Relaxed structures from a DFT study of Zn on Ga's site at the Ga core of the 30° Shockley partial in GaAs (F-43m)

They can include metastable forms and reference structures, such as a clean host or a free molecule. Learned potentials proposed many of the starting structures, and made any amorphous part.

The defect in the dipole's cell (As288Ga287Zn, charge -1), relaxed in r2SCAN:
576
Lattice="21.4436 -19.6645 0.9696 20.3312 19.6645 -0.8532 0 0 16.0337" pbc="T T T"
As 12.493 9.399 -0.362
Ga 28.729 10.239 -0.277
As 17.192 6.128 -0.187
Ga 19.51 6.941 -0.15
Ga 26.457 6.952 -0.197
As 19.489 9.396 -0.165
As 26.43 9.399 -0.202
Ga 14.826 10.208 -0.238
Ga 21.805 10.214 -0.155
As 14.851 12.671 -0.213
As 21.916 2.853 -0.067
Ga 17.248 3.673 -0.122
Ga 24.215 3.676 -0.088
As 24.154 6.128 -0.144
As 21.811 12.668 -0.122
Ga 17.182 13.485 -0.136
Ga 24.125 13.492 -0.145
As 17.241 15.943 -0.052
As 24.157 15.944 -0.071
Ga 15.155 0.39 0.039
Ga 19.575 16.775 -0.02
As 12.893 -0.438 0.065
Ga 22.042 0.402 0.056
Ga 12.953 -2.892 0.263
Ga 26.867 -2.862 0.251
As 29.295 -6.942 0.404
As 31.648 -3.591 0.407
Ga 10.731 -6.249 0.47
Ga 31.622 -6.077 0.498
As 10.717 -3.845 0.472
As 8.4 -6.996 0.607
Ga 6.131 -2.871 0.739
Ga 34.025 -2.855 0.814
As 6.212 -0.41 0.93
Ga 3.955 0.419 0.973
As 34.272 -0.421 1.125
As 41.187 -0.425 1.108
Ga 38.907 0.414 1.158
As 4.226 2.874 1.208
Ga 6.595 3.662 1.287
As 6.642 6.129 1.376
Ga 34.514 3.793 1.463
As 34.547 6.22 1.519
Ga 8.987 6.916 1.549
Zn 32.224 0.655 1.587
Ga 11.326 10.24 1.616
As 11.415 2.791 1.674
As 32.233 3.021 1.659
As 13.686 6.119 1.716
Ga 29.915 6.999 1.684
As 29.898 9.435 1.704
Ga 13.728 3.654 1.788
Ga 27.666 3.697 1.843
As 27.624 6.147 1.801
Ga 16.01 6.937 1.801
As 15.999 9.397 1.78
As 22.962 9.393 1.845
Ga 18.323 10.211 1.836
Ga 25.271 10.212 1.81
As 25.268 12.658 1.842
As 9.513 -0.612 1.944
As 18.433 2.855 1.905
As 25.382 2.857 1.922
Ga 20.74 3.672 1.922
As 20.679 6.125 1.862
Ga 22.988 6.942 1.857
As 18.339 12.668 1.868
Ga 20.661 13.488 1.892
Ga 11.702 0.356 2.047
Ga 25.539 0.405 2.037
As 20.71 15.943 1.972
Ga 23.031 16.778 1.958
As 16.291 -0.419 2.078
As 23.238 -0.417 2.065
As 30.161 -0.4 2.076
Ga 18.579 0.404 2.052
As 18.73 -16.787 2.195
Ga 21.048 -15.958 2.171
As 21.11 -13.501 2.247
As 21.051 -3.682 2.19
Ga 16.402 -2.87 2.201
Ga 23.361 -2.869 2.198
Ga 23.434 -12.686 2.263
Ga 16.52 -12.648 2.298
As 16.514 -10.205 2.326
As 23.454 -10.228 2.289
Ga 18.823 -9.396 2.285
Ga 25.779 -9.419 2.338
As 25.77 -6.96 2.311
As 18.797 -6.947 2.268
Ga 14.159 -6.148 2.334
Ga 21.108 -6.134 2.256
As 14.112 -3.701 2.273
As 28.061 -3.686 2.294
Ga 30.38 -2.831 2.339
Ga 28.096 -6.145 2.382
As 30.448 -10.267 2.482
Ga 11.884 -9.435 2.453
As 11.871 -7.004 2.475
As 32.787 -6.944 2.538
Ga 9.555 -2.963 2.459
Ga 7.241 -6.185 2.628
As 7.254 -3.752 2.695
Ga 35.128 -6.164 2.751
As 35.177 -3.702 2.83
Ga 37.529 -2.89 2.927
Ga 7.533 0.382 2.927
As 2.819 -0.422 2.968
Ga 0.544 0.418 3.024
As 37.714 -0.426 3.138
Ga 35.442 0.443 3.137
As 7.789 2.828 3.296
As 35.615 2.896 3.429
Ga 33.388 6.999 3.548
Ga 10.166 3.581 3.602
Ga 31.057 3.805 3.647
As 10.163 6.071 3.586
As 12.494 9.4 3.647
As 31.068 6.23 3.687
Ga 12.49 6.922 3.694
Ga 28.738 10.237 3.724
As 14.932 2.845 3.833
As 17.191 6.124 3.822
Ga 26.458 6.958 3.809
As 19.489 9.394 3.842
As 26.434 9.405 3.804
Ga 14.824 10.213 3.772
As 14.845 12.679 3.798
As 21.915 2.854 3.937
As 28.814 2.892 3.862
Ga 17.247 3.668 3.888
Ga 24.212 3.677 3.916
As 24.157 6.129 3.861
Ga 19.508 6.939 3.858
Ga 21.806 10.213 3.853
As 21.817 12.667 3.885
Ga 17.178 13.488 3.873
Ga 24.132 13.492 3.862
As 24.173 15.946 3.935
Ga 22.055 0.403 4.048
Ga 28.943 0.445 4
As 17.231 15.947 3.957
Ga 19.565 16.776 3.988
As 12.808 -0.442 4.11
As 19.764 -0.417 4.06
As 26.673 -0.421 4.085
Ga 15.097 0.394 4.06
As 22.186 -16.785 4.168
Ga 17.596 -15.952 4.216
Ga 24.523 -15.961 4.186
As 17.575 -3.688 4.207
As 24.541 -3.689 4.227
Ga 19.875 -2.868 4.181
As 17.645 -13.496 4.289
As 24.588 -13.503 4.269
Ga 19.96 -12.679 4.26
Ga 26.925 -12.7 4.338
As 19.972 -10.223 4.287
Ga 15.351 -9.403 4.342
Ga 22.29 -9.41 4.29
As 15.328 -6.958 4.329
As 22.273 -6.954 4.27
Ga 17.631 -6.138 4.272
Ga 24.592 -6.145 4.299
Ga 12.944 -2.89 4.275
Ga 26.861 -2.874 4.262
As 13.05 -10.235 4.433
As 26.95 -10.235 4.355
As 29.29 -6.95 4.415
As 31.63 -3.617 4.419
Ga 29.284 -9.426 4.462
Ga 10.7 -6.167 4.481
Ga 31.62 -6.103 4.512
As 10.665 -3.725 4.486
As 8.396 -6.99 4.612
Ga 6.162 -2.895 4.741
Ga 33.99 -2.883 4.827
As 6.31 -0.434 4.895
Ga 4.029 0.411 4.961
As 41.136 -0.422 5.118
As 34.261 -0.415 5.153
Ga 38.848 0.42 5.173
As 4.242 2.871 5.21
Ga 6.604 3.667 5.288
As 6.646 6.132 5.379
Ga 34.538 3.768 5.476
As 34.535 6.201 5.536
Ga 32.188 0.667 5.627
Ga 8.99 6.914 5.558
Ga 11.327 10.239 5.627
As 11.396 2.793 5.681
As 32.212 3.048 5.675
As 13.682 6.111 5.727
Ga 29.904 7.01 5.707
As 29.895 9.443 5.715
Ga 13.722 3.644 5.801
As 27.615 6.153 5.811
Ga 16.007 6.933 5.809
As 15.999 9.394 5.786
Ga 18.323 10.209 5.842
Ga 25.271 10.21 5.82
As 18.437 2.854 5.912
As 25.367 2.858 5.931
Ga 20.743 3.671 5.93
Ga 27.648 3.706 5.862
As 20.681 6.124 5.87
Ga 22.99 6.94 5.865
As 22.962 9.391 5.853
As 18.342 12.666 5.872
As 25.266 12.655 5.853
Ga 20.664 13.488 5.896
Ga 18.592 0.404 6.045
As 20.715 15.943 5.971
Ga 23.036 16.781 5.958
As 16.308 -0.421 6.06
As 23.201 -0.424 6.076
As 30.111 -0.415 6.07
Ga 11.593 0.359 6.088
Ga 25.485 0.406 6.058
As 18.716 -16.785 6.208
Ga 21.041 -15.957 6.182
As 21.043 -3.688 6.201
Ga 16.405 -2.872 6.202
Ga 23.351 -2.875 6.208
As 21.106 -13.501 6.257
Ga 16.512 -12.659 6.31
Ga 23.43 -12.684 6.273
As 16.507 -10.214 6.338
As 23.452 -10.226 6.299
Ga 18.817 -9.402 6.296
Ga 25.78 -9.419 6.348
As 18.791 -6.952 6.28
As 25.772 -6.957 6.321
Ga 14.162 -6.151 6.337
Ga 21.102 -6.14 6.267
As 14.116 -3.704 6.274
As 28.062 -3.678 6.31
Ga 11.883 -9.437 6.446
As 11.872 -7.006 6.449
Ga 28.099 -6.143 6.395
Ga 30.4 -2.869 6.374
As 30.45 -10.269 6.493
As 32.787 -6.946 6.554
Ga 7.24 -6.192 6.641
Ga 9.54 -2.971 6.554
As 7.242 -3.76 6.722
Ga 35.123 -6.15 6.763
As 35.16 -3.68 6.853
Ga 37.517 -2.884 6.936
As 2.839 -0.418 6.941
As 9.575 -0.606 7.014
Ga 0.56 0.417 6.998
Ga 7.399 0.395 6.958
As 37.661 -0.418 7.158
Ga 35.375 0.458 7.275
As 7.766 2.831 7.306
As 35.598 2.907 7.472
Ga 10.157 3.572 7.618
As 10.158 6.064 7.598
Ga 33.378 7 7.568
Ga 31.043 3.781 7.735
As 31.062 6.214 7.692
Ga 12.487 6.919 7.703
As 12.494 9.397 7.656
Ga 28.729 10.239 7.733
As 14.941 2.841 7.841
As 17.194 6.126 7.829
Ga 26.453 6.953 7.826
As 26.429 9.399 7.815
Ga 14.825 10.211 7.776
As 14.851 12.677 7.798
As 21.913 2.852 7.95
As 28.792 2.892 7.87
Ga 17.25 3.671 7.895
Ga 24.211 3.676 7.934
As 24.152 6.127 7.872
Ga 19.511 6.94 7.866
As 19.49 9.395 7.85
Ga 21.806 10.213 7.861
As 21.813 12.667 7.893
Ga 17.184 13.486 7.875
Ga 24.126 13.491 7.871
As 24.159 15.943 7.943
Ga 28.915 0.452 8.035
As 17.241 15.943 7.953
Ga 19.575 16.776 7.988
As 12.896 -0.438 8.082
As 19.744 -0.418 8.076
As 26.649 -0.422 8.072
Ga 15.159 0.39 8.056
Ga 22.037 0.4 8.067
As 22.191 -16.786 8.17
Ga 17.587 -15.952 8.233
Ga 24.528 -15.963 8.188
As 17.567 -3.687 8.218
As 24.534 -3.692 8.234
Ga 19.867 -2.869 8.192
As 17.64 -13.497 8.302
As 24.59 -13.504 8.273
Ga 19.956 -12.681 8.27
Ga 26.928 -12.704 8.346
As 19.971 -10.226 8.296
Ga 22.288 -9.412 8.299
As 15.32 -6.958 8.339
As 22.271 -6.957 8.279
Ga 17.624 -6.138 8.282
Ga 24.589 -6.148 8.308
Ga 12.954 -2.892 8.28
Ga 26.849 -2.872 8.277
As 13.038 -10.226 8.442
As 26.951 -10.237 8.364
Ga 15.344 -9.405 8.352
As 29.291 -6.947 8.427
As 31.643 -3.608 8.449
Ga 29.285 -9.424 8.471
Ga 10.732 -6.251 8.486
Ga 31.62 -6.094 8.525
As 10.718 -3.846 8.489
As 8.4 -6.996 8.619
Ga 6.133 -2.872 8.754
Ga 34 -2.81 8.863
As 6.214 -0.41 8.942
Ga 3.958 0.419 8.983
As 41.177 -0.423 9.102
As 34.135 -0.358 9.248
Ga 38.895 0.417 9.15
As 4.228 2.874 9.223
Ga 6.597 3.662 9.303
As 6.643 6.13 9.393
Ga 34.486 3.761 9.519
As 34.53 6.197 9.551
Ga 8.988 6.917 9.567
Ga 11.328 10.24 9.635
As 11.416 2.791 9.691
As 32.186 3.005 9.707
As 13.687 6.118 9.734
Ga 29.899 7.02 9.709
As 29.892 9.451 9.718
Ga 13.729 3.654 9.805
As 27.618 6.146 9.823
Ga 16.011 6.936 9.816
As 16 9.396 9.792
Ga 25.271 10.213 9.829
As 18.435 2.854 9.923
As 25.375 2.858 9.946
Ga 20.741 3.671 9.942
Ga 27.664 3.694 9.902
As 20.68 6.124 9.88
Ga 22.989 6.941 9.877
As 22.962 9.393 9.863
Ga 18.324 10.211 9.85
As 18.34 12.668 9.881
As 25.267 12.659 9.859
Ga 20.662 13.489 9.905
As 9.513 -0.612 9.962
As 30.033 -0.411 10.031
As 20.71 15.944 9.982
Ga 23.032 16.779 9.97
As 16.294 -0.419 10.095
As 23.21 -0.422 10.085
Ga 11.704 0.356 10.064
Ga 18.583 0.404 10.071
Ga 25.498 0.406 10.07
As 18.725 -16.787 10.212
Ga 21.045 -15.958 10.185
As 21.043 -3.687 10.208
Ga 16.403 -2.87 10.218
Ga 23.351 -2.874 10.219
As 21.108 -13.503 10.264
Ga 16.505 -12.661 10.323
Ga 23.432 -12.688 10.279
As 16.506 -10.215 10.345
As 23.451 -10.23 10.307
Ga 18.816 -9.403 10.304
As 18.792 -6.953 10.286
As 25.766 -6.962 10.329
Ga 21.102 -6.14 10.274
As 14.113 -3.7 10.29
As 28.046 -3.687 10.319
Ga 25.777 -9.421 10.355
Ga 14.159 -6.148 10.351
Ga 28.091 -6.146 10.404
Ga 30.362 -2.833 10.366
Ga 32.161 0.663 10.404
As 30.45 -10.267 10.5
Ga 11.883 -9.434 10.473
As 11.871 -7.003 10.492
Ga 9.555 -2.964 10.476
As 32.793 -6.945 10.56
Ga 7.241 -6.185 10.643
As 7.253 -3.752 10.711
Ga 35.134 -6.156 10.762
As 35.19 -3.695 10.841
Ga 37.547 -2.891 10.938
Ga 7.531 0.381 10.944
As 2.821 -0.421 10.974
Ga 0.547 0.419 11.023
As 37.776 -0.436 11.142
Ga 35.501 0.376 11.214
As 7.788 2.828 11.313
As 35.618 2.86 11.46
Ga 10.166 3.581 11.618
As 10.163 6.07 11.603
Ga 33.381 7.005 11.576
Ga 31.082 3.86 11.727
As 31.052 6.272 11.705
Ga 12.49 6.921 11.711
As 12.495 9.399 11.665
Ga 28.734 10.244 11.744
As 17.191 6.125 11.838
Ga 26.459 6.958 11.834
As 26.433 9.406 11.823
Ga 14.827 10.21 11.784
As 14.851 12.673 11.806
As 14.933 2.845 11.85
As 28.843 2.868 11.883
Ga 17.247 3.668 11.905
Ga 24.214 3.676 11.944
As 24.157 6.128 11.881
Ga 19.508 6.94 11.876
As 19.489 9.396 11.859
Ga 21.806 10.215 11.87
As 21.815 12.67 11.901
Ga 17.183 13.484 11.888
Ga 24.13 13.494 11.879
As 21.916 2.854 11.96
As 17.241 15.94 11.971
As 24.17 15.947 11.951
Ga 19.572 16.774 12.002
As 12.809 -0.441 12.127
As 19.764 -0.416 12.083
As 26.636 -0.422 12.104
Ga 15.098 0.394 12.077
Ga 22.055 0.403 12.079
Ga 28.917 0.391 12.06
As 22.186 -16.784 12.18
Ga 17.582 -15.957 12.234
Ga 24.524 -15.96 12.2
As 17.575 -3.688 12.225
As 24.533 -3.693 12.245
Ga 19.874 -2.868 12.201
As 17.645 -13.501 12.307
As 24.589 -13.502 12.284
Ga 19.958 -12.682 12.277
As 19.971 -10.226 12.304
Ga 22.288 -9.412 12.307
As 15.328 -6.956 12.346
As 22.269 -6.957 12.288
Ga 17.631 -6.137 12.29
Ga 24.588 -6.148 12.318
Ga 12.944 -2.889 12.292
Ga 26.847 -2.869 12.289
Ga 26.927 -12.698 12.354
As 26.953 -10.231 12.372
Ga 15.352 -9.4 12.36
As 29.298 -6.941 12.431
As 31.658 -3.588 12.431
As 13.051 -10.229 12.451
Ga 29.288 -9.419 12.479
Ga 10.7 -6.164 12.497
Ga 31.627 -6.076 12.524
As 10.664 -3.723 12.503
As 8.394 -6.984 12.629
Ga 6.159 -2.896 12.758
Ga 34.042 -2.851 12.85
As 6.305 -0.434 12.911
Ga 32.26 0.658 12.901
Ga 4.022 0.412 12.976
As 41.174 -0.426 13.127
As 34.391 -0.432 13.241
Ga 38.901 0.419 13.178
As 4.24 2.871 13.227
Ga 6.602 3.667 13.305
As 6.645 6.133 13.396
Ga 34.518 3.761 13.487
As 34.543 6.198 13.551
Ga 8.99 6.916 13.574
Ga 11.326 10.245 13.641
As 11.395 2.793 13.698
As 32.234 2.987 13.669
As 13.681 6.111 13.744
Ga 29.898 7.029 13.729
As 29.892 9.457 13.736
Ga 13.721 3.644 13.818
As 27.62 6.144 13.83
Ga 16.007 6.934 13.826
As 15.998 9.394 13.802
Ga 25.27 10.212 13.838
As 18.437 2.856 13.931
Ga 20.742 3.672 13.949
Ga 27.675 3.689 13.871
As 20.681 6.125 13.888
Ga 22.99 6.942 13.883
As 22.962 9.393 13.871
Ga 18.323 10.209 13.86
As 18.341 12.666 13.892
As 25.264 12.657 13.871
Ga 20.663 13.489 13.914
As 30.26 -0.344 14.026
As 25.382 2.858 13.953
As 20.713 15.944 13.992
Ga 23.034 16.782 13.978
As 16.308 -0.42 14.079
As 23.213 -0.42 14.107
Ga 11.59 0.359 14.104
Ga 18.592 0.405 14.066
Ga 25.503 0.406 14.096
As 18.724 -16.783 14.219
Ga 21.043 -15.955 14.196
As 21.045 -3.685 14.22
Ga 16.406 -2.871 14.219
Ga 23.353 -2.872 14.229
As 21.111 -13.499 14.272
Ga 16.513 -12.657 14.325
Ga 23.434 -12.681 14.288
As 23.456 -10.223 14.315
Ga 18.819 -9.4 14.313
As 25.779 -6.951 14.336
As 18.794 -6.95 14.297
Ga 21.103 -6.137 14.284
As 14.117 -3.702 14.291
As 28.081 -3.661 14.318
As 16.51 -10.211 14.354
Ga 25.783 -9.412 14.364
Ga 14.163 -6.148 14.354
Ga 28.106 -6.126 14.407
Ga 30.405 -2.786 14.355
As 30.451 -10.268 14.508
Ga 11.882 -9.43 14.462
As 11.872 -7 14.465
As 32.789 -6.94 14.566
Ga 9.538 -2.969 14.572
Ga 7.239 -6.191 14.661
As 7.24 -3.759 14.741
Ga 35.134 -6.169 14.774
As 35.191 -3.713 14.856
Ga 37.538 -2.888 14.953
As 9.571 -0.604 15.03
As 2.84 -0.418 14.964
Ga 0.562 0.418 15.025
Ga 7.394 0.395 14.975
As 37.766 -0.429 15.17
Ga 35.505 0.439 15.252
As 7.764 2.831 15.323
As 35.621 2.899 15.47
Ga 10.155 3.571 15.635
As 10.157 6.064 15.615
Ga 33.382 7.009 15.57
Ga 31.091 3.775 15.703
As 31.073 6.212 15.693
Ga 12.486 6.92 15.719
As 14.94 2.841 15.858
As 28.834 2.884 15.881
Ga 29.04 0.435 16.031
As 19.748 -0.415 16.096
As 26.733 -0.41 16.089
As 22.19 -16.784 16.187
Ga 24.528 -15.962 16.206
Ga 17.593 -15.948 16.245
As 17.569 -3.684 16.235
As 24.548 -3.684 16.25
Ga 19.87 -2.867 16.21
As 17.651 -13.493 16.315
As 24.591 -13.503 16.29
Ga 19.963 -12.677 16.285
As 19.977 -10.221 16.313
Ga 22.293 -9.407 16.315
As 22.277 -6.952 16.295
Ga 17.626 -6.134 16.299
Ga 24.597 -6.14 16.322
Ga 26.929 -12.702 16.362
As 26.953 -10.234 16.38
Ga 15.348 -9.4 16.367
As 15.322 -6.954 16.356
As 13.041 -10.218 16.455
Ga 29.286 -9.42 16.485
